Relaxed point defects in Pd3Cu3Ga2 (P-4m2)

Each is one defect in a periodic cell, named by the atoms that it adds and removes. Nearby atoms may have rearranged, and its site needn't be the most stable one. Unless it was free, the lattice is the bulk crystal's, which may come from another functional.

One Ga vacancy (Cu24Ga15Pd24), relaxed in r2SCAN:
63
Lattice="0 -7.7914 7.0539 -7.7914 0 7.0539 -15.5828 -15.5828 14.1077" pbc="T T T"
Cu -3.896 -1.948 5.247
Ga -5.848 -3.909 5.303
Ga -1.954 -3.904 5.288
Pd -7.791 -7.794 7.075
Pd -3.888 -7.788 7.063
Pd -5.836 -5.844 7.081
Pd -7.791 -3.894 7.075
Pd -5.843 -1.949 7.051
Ga -7.791 -5.844 8.822
Cu -9.747 -7.805 8.864
Cu -5.835 -7.805 8.864
Cu -9.747 -3.882 8.864
Pd -7.791 -11.689 10.6
Cu -9.741 -9.744 10.581
Cu -5.842 -9.744 10.581
Pd -7.791 -7.804 10.567
Cu -9.753 -5.844 10.555
Cu -5.83 -5.844 10.555
Pd -7.791 -3.883 10.567
Ga -13.629 -11.695 12.342
Cu -11.687 -9.739 12.301
Cu -7.791 -9.74 12.305
Ga -9.746 -7.783 12.342
Cu -11.68 -5.844 12.309
Cu -7.791 -5.844 12.286
Ga -9.735 -11.701 12.357
Ga -13.639 -7.778 12.357
Pd -11.695 -15.58 14.117
Pd -13.671 -13.635 14.114
Pd -9.747 -13.635 14.135
Pd -11.695 -11.69 14.117
Pd -13.634 -9.738 14.105
Pd -9.74 -9.74 14.105
Pd -7.791 -7.782 14.08
Ga -15.583 -17.48 15.86
Cu -17.478 -15.556 15.903
Cu -13.687 -15.556 15.903
Ga -11.748 -13.635 15.862
Cu -17.478 -11.714 15.903
Cu -13.687 -11.714 15.903
Ga -15.583 -9.79 15.86
Ga -11.687 -9.739 15.862
Cu -17.532 -17.526 17.635
Cu -13.633 -17.526 17.635
Pd -19.454 -15.578 17.623
Pd -11.711 -15.578 17.623
Cu -17.471 -13.635 17.607
Cu -13.694 -13.635 17.607
Pd -19.454 -11.692 17.623
Pd -11.711 -11.692 17.623
Pd -15.583 -15.581 17.654
Cu -15.583 -17.53 19.359
Ga -21.42 -15.575 19.396
Ga -17.526 -15.569 19.411
Cu -19.485 -13.635 19.363
Cu -15.583 -13.635 19.371
Pd -15.583 -19.488 21.134
Pd -17.495 -21.426 21.168
Pd -19.47 -19.482 21.171
Pd -17.532 -17.53 21.159
Ga -19.418 -21.426 22.916
Ga -19.479 -17.531 22.916
Cu -21.418 -19.465 22.972
